Relaxed crystal structures

TlLaO3 (P3m1), relaxed in r2SCAN:
{"group": "P3m1", "cell": {"a": 3.825, "c": 5.995}, "sites": [["La", "1b", "1/3", "2/3", 0.25], ["Tl", "1c", "2/3", "1/3", 0.7747], ["O", "1a", 0, 0, 1.0474], ["O", "1b", "1/3", "2/3", 0.7204], ["O", "1c", "2/3", "1/3", 0.3966]]}

LaErO3 (P3m1), relaxed in r2SCAN:
{"group": "P3m1", "cell": {"a": 3.779, "c": 5.955}, "sites": [["La", "1b", "1/3", "2/3", 0.25], ["Er", "1c", "2/3", "1/3", 0.7575], ["O", "1a", 0, 0, 1.0173], ["O", "1b", "1/3", "2/3", 0.69], ["O", "1c", "2/3", "1/3", 0.3919]]}

SmBO3 (C2/c), relaxed in r2SCAN:
{"group": "C2/c", "cell": {"a": 12.289, "b": 7.123, "c": 9.59, "beta": 114.76}, "sites": [["Sm", "4c", 0.25, 0.25, 0], ["Sm", "8f", 0.0753, 0.232, 0.4979], ["B", "4e", 0, 0.5417, 0.25], ["B", "8f", 0.1947, 0.1058, 0.2606], ["O", "4e", 0, 0.3487, 0.25], ["O", "8f", 0.0486, 0.629, 0.3924], ["O", "8f", 0.2899, 0.2015, 0.2564], ["O", "8f", 0.1987, 0.0614, 0.4027], ["O", "8f", 0.1029, 0.0629, 0.1203]]}

SmBO3 (C2/c), relaxed in HSE06:
{"group": "C2/c", "cell": {"a": 12.344, "b": 7.166, "c": 9.547, "beta": 114.96}, "sites": [["Sm", "4c", 0.25, 0.25, 0], ["Sm", "8f", 0.0746, 0.2302, 0.4978], ["B", "4e", 0, 0.5434, 0.25], ["B", "8f", 0.1941, 0.1051, 0.2614], ["O", "4e", 0, 0.3519, 0.25], ["O", "8f", 0.0488, 0.6308, 0.3926], ["O", "8f", 0.2883, 0.2008, 0.2571], ["O", "8f", 0.1982, 0.0603, 0.4037], ["O", "8f", 0.1023, 0.062, 0.121]]}

AcInO3 (Pnma), relaxed in r2SCAN:
{"group": "Pnma", "cell": {"a": 5.998, "b": 8.363, "c": 5.875}, "sites": [["Ac", "4c", 0.0446, 0.25, 0.4889], ["In", "4a", 0, 0, 0], ["O", "4c", 0.468, 0.25, 0.5939], ["O", "8d", 0.2061, 0.5506, 0.7051]]}

TlNdO3 (Ibca), relaxed in r2SCAN:
{"group": "Ibca", "cell": {"a": 11.048, "b": 10.897, "c": 10.772}, "sites": [["Tl", "8b", 0.25, 0.25, 0.25], ["Nd", "8c", 0.9744, 0, 0.25], ["Nd", "8d", 0.25, 0.967, 0], ["Tl", "8e", 0, 0.25, 0.9705], ["O", "16f", 0.3948, 0.1508, 0.383], ["O", "16f", 0.3654, 0.386, 0.1647], ["O", "16f", 0.1391, 0.3771, 0.3977]]}

TlLaO3 (P63cm), relaxed in r2SCAN:
{"group": "P6_3cm", "cell": {"a": 6.795, "c": 12.453}, "sites": [["Tl", "6c", 0.3337, 0, 0], ["La", "2a", 0, 0, 0.2322], ["La", "4b", "1/3", "2/3", 0.2633], ["O", "2a", 0, 0, 0.0279], ["O", "4b", "1/3", "2/3", 0.4746], ["O", "6c", 0.3112, 0, 0.8274], ["O", "6c", 0.3564, 0, 0.1714]]}
